Relaxed surfaces of PtAg2 (Cmcm)

Miller indices refer to the conventional cell with roughly a = 2.8 Å, b = 14.8 Å, c = 4.7 Å. A slab's termination, or an adsorbate's site, needn't be the most stable one. Unless it was free, the lattice is the bulk crystal's, which may come from another functional.

A (001) slab (8 Ag and 4 Pt atoms), relaxed in r2SCAN:
12
Lattice="2.8106 0 0 -1.4053 7.4655 0 0 0 21.4793" pbc="T T F"
Ag 1.405 4.128 7.163
Ag 0 6.725 7.216
Pt 0 1.7 7.28
Pt 1.405 5.76 9.495
Ag 1.405 0.826 9.613
Ag 0 3.311 9.574
Ag 1.405 4.154 11.906
Ag 0 6.64 11.867
Pt 0 1.706 11.984
Pt 1.405 5.765 14.2
Ag 1.405 0.741 14.264
Ag 0 3.337 14.316

A (001) slab with O added as an adsorbate (24 Ag, 1 O and 12 Pt atoms), relaxed in r2SCAN with the first 18 atoms held:
37
Lattice="8.4317 0 0 -4.2159 7.4655 0 0 0 21.4793" pbc="T T F"
Ag -1.405 4.128 5.913
Ag 1.405 4.128 5.913
Ag 4.216 4.128 5.913
Pt 0 1.7 6.03
Pt 2.811 1.7 6.03
Pt 5.621 1.7 6.03
Ag -2.811 6.725 5.966
Ag 0 6.725 5.966
Ag 2.811 6.725 5.966
Pt -1.405 5.76 8.245
Pt 1.405 5.76 8.245
Pt 4.216 5.76 8.245
Ag 0 3.311 8.324
Ag 2.811 3.311 8.324
Ag 5.621 3.311 8.324
Ag 1.405 0.826 8.363
Ag 4.216 0.826 8.363
Ag 7.026 0.826 8.363
Ag -2.816 6.628 10.622
Ag 0 6.623 10.629
Ag 2.816 6.628 10.622
Pt 0 1.71 10.727
Pt 2.806 1.683 10.723
Pt 5.626 1.683 10.723
Ag 4.216 4.134 10.651
Ag -1.405 4.156 10.673
Ag 1.405 4.156 10.673
Ag 1.392 0.746 13.016
Ag 4.216 0.735 12.989
Ag 7.04 0.746 13.016
Pt -1.544 5.763 13.034
Pt 1.544 5.763 13.034
Pt 4.216 5.751 12.961
Ag 0 3.225 13.069
Ag 2.831 3.285 13.059
Ag 5.601 3.285 13.059
O 0 5.24 14.146

A (001) slab with O added as an adsorbate (24 Ag, 1 O and 12 Pt atoms), relaxed in r2SCAN with the first 18 atoms held:
37
Lattice="8.4317 0 0 -4.2159 7.4655 0 0 0 21.4793" pbc="T T F"
Ag -1.405 4.128 5.913
Ag 1.405 4.128 5.913
Ag 4.216 4.128 5.913
Pt 0 1.7 6.03
Pt 2.811 1.7 6.03
Pt 5.621 1.7 6.03
Ag -2.811 6.725 5.966
Ag 0 6.725 5.966
Ag 2.811 6.725 5.966
Pt -1.405 5.76 8.245
Pt 1.405 5.76 8.245
Pt 4.216 5.76 8.245
Ag 0 3.311 8.324
Ag 2.811 3.311 8.324
Ag 5.621 3.311 8.324
Ag 1.405 0.826 8.363
Ag 4.216 0.826 8.363
Ag 7.026 0.826 8.363
Ag -2.811 6.634 10.636
Ag 0.009 6.634 10.619
Ag 2.802 6.634 10.619
Pt 0.003 1.686 10.727
Pt 2.807 1.686 10.727
Pt 5.621 1.713 10.715
Ag 1.405 4.143 10.656
Ag -1.406 4.158 10.666
Ag 4.216 4.158 10.666
Ag 1.405 0.784 13.036
Ag 4.239 0.774 13.008
Ag 7.004 0.774 13.008
Pt -1.249 5.747 13.033
Pt 4.06 5.747 13.033
Pt 1.405 5.755 12.984
Ag 0.017 3.294 13.063
Ag 2.794 3.294 13.063
Ag 5.621 3.326 13.051
O -2.811 6.14 14.16

A (001) slab with OH added as an adsorbate (24 Ag, 1 H, 1 O and 12 Pt atoms), relaxed in r2SCAN with the first 18 atoms held:
38
Lattice="8.4317 0 0 -4.2159 7.4655 0 0 0 21.4793" pbc="T T F"
Ag -1.405 4.128 5.913
Ag 1.405 4.128 5.913
Ag 4.216 4.128 5.913
Pt 0 1.7 6.03
Pt 2.811 1.7 6.03
Pt 5.621 1.7 6.03
Ag -2.811 6.725 5.966
Ag 0 6.725 5.966
Ag 2.811 6.725 5.966
Pt -1.405 5.76 8.245
Pt 1.405 5.76 8.245
Pt 4.216 5.76 8.245
Ag 0 3.311 8.324
Ag 2.811 3.311 8.324
Ag 5.621 3.311 8.324
Ag 1.405 0.826 8.363
Ag 4.216 0.826 8.363
Ag 7.026 0.826 8.363
Ag -0.002 6.638 10.605
Ag 2.813 6.638 10.605
Ag -2.811 6.658 10.619
Pt 5.621 1.705 10.718
Ag -1.393 4.14 10.662
Ag 1.405 4.138 10.695
Ag 4.204 4.14 10.662
Pt 0.015 1.709 10.751
Pt 2.796 1.709 10.751
Pt -1.408 5.759 12.922
Pt 1.405 5.814 12.925
Pt 4.218 5.759 12.922
Ag 4.217 0.747 12.993
Ag 7.025 0.747 12.993
Ag 1.405 0.635 13.099
Ag 5.621 3.337 13.055
Ag -0.054 3.402 13.16
Ag 2.864 3.402 13.16
O 1.405 2.346 14.539
H 1.405 2.312 15.499

A (001) slab with OH added as an adsorbate (24 Ag, 1 H, 1 O and 12 Pt atoms), relaxed in r2SCAN with the first 18 atoms held:
38
Lattice="8.4317 0 0 -4.2159 7.4655 0 0 0 21.4793" pbc="T T F"
Ag -1.405 4.128 5.913
Ag 1.405 4.128 5.913
Ag 4.216 4.128 5.913
Pt 0 1.7 6.03
Pt 2.811 1.7 6.03
Pt 5.621 1.7 6.03
Ag -2.811 6.725 5.966
Ag 0 6.725 5.966
Ag 2.811 6.725 5.966
Pt -1.405 5.76 8.245
Pt 1.405 5.76 8.245
Pt 4.216 5.76 8.245
Ag 0 3.311 8.324
Ag 2.811 3.311 8.324
Ag 5.621 3.311 8.324
Ag 1.405 0.826 8.363
Ag 4.216 0.826 8.363
Ag 7.026 0.826 8.363
Ag 1.405 4.132 10.635
Ag -2.811 6.617 10.65
Ag -0.011 6.629 10.634
Ag 2.821 6.629 10.634
Pt -0.011 1.694 10.713
Pt 2.821 1.694 10.713
Pt 5.621 1.71 10.711
Ag -1.401 4.167 10.674
Ag 4.211 4.167 10.674
Pt 1.405 5.763 12.903
Ag 1.405 0.757 12.962
Ag 4.229 0.782 13.017
Ag 7.012 0.782 13.017
Ag 5.621 3.297 13.026
Ag 0.015 3.305 13.063
Ag 2.794 3.305 13.063
Pt -1.26 5.781 13.085
Pt 4.069 5.781 13.085
O -2.811 5.517 14.516
H -2.811 6.259 15.134

A (001) slab with OH added as an adsorbate (24 Ag, 1 H, 1 O and 12 Pt atoms), relaxed in r2SCAN with the first 18 atoms held:
38
Lattice="8.4317 0 0 -4.2159 7.4655 0 0 0 21.4793" pbc="T T F"
Ag -1.405 4.128 5.913
Ag 1.405 4.128 5.913
Ag 4.216 4.128 5.913
Pt 0 1.7 6.03
Pt 2.811 1.7 6.03
Pt 5.621 1.7 6.03
Ag -2.811 6.725 5.966
Ag 0 6.725 5.966
Ag 2.811 6.725 5.966
Pt -1.405 5.76 8.245
Pt 1.405 5.76 8.245
Pt 4.216 5.76 8.245
Ag 0 3.311 8.324
Ag 2.811 3.311 8.324
Ag 5.621 3.311 8.324
Ag 1.405 0.826 8.363
Ag 4.216 0.826 8.363
Ag 7.026 0.826 8.363
Ag 4.216 4.15 10.64
Ag 0 6.637 10.602
Ag -2.814 6.658 10.624
Ag 2.815 6.659 10.624
Pt 2.8 1.698 10.738
Pt 5.632 1.698 10.738
Ag -1.394 4.139 10.675
Ag 1.394 4.139 10.676
Pt 0 1.71 10.752
Pt 4.216 5.741 12.924
Pt -1.403 5.789 12.918
Pt 1.403 5.789 12.919
Ag 4.216 0.75 13.004
Ag 1.448 0.714 13.078
Ag 6.984 0.715 13.079
Ag 2.813 3.35 13.053
Ag 5.618 3.35 13.053
Ag -0.001 3.472 13.247
O 0.003 1.677 14.559
H -0.003 1.655 15.519
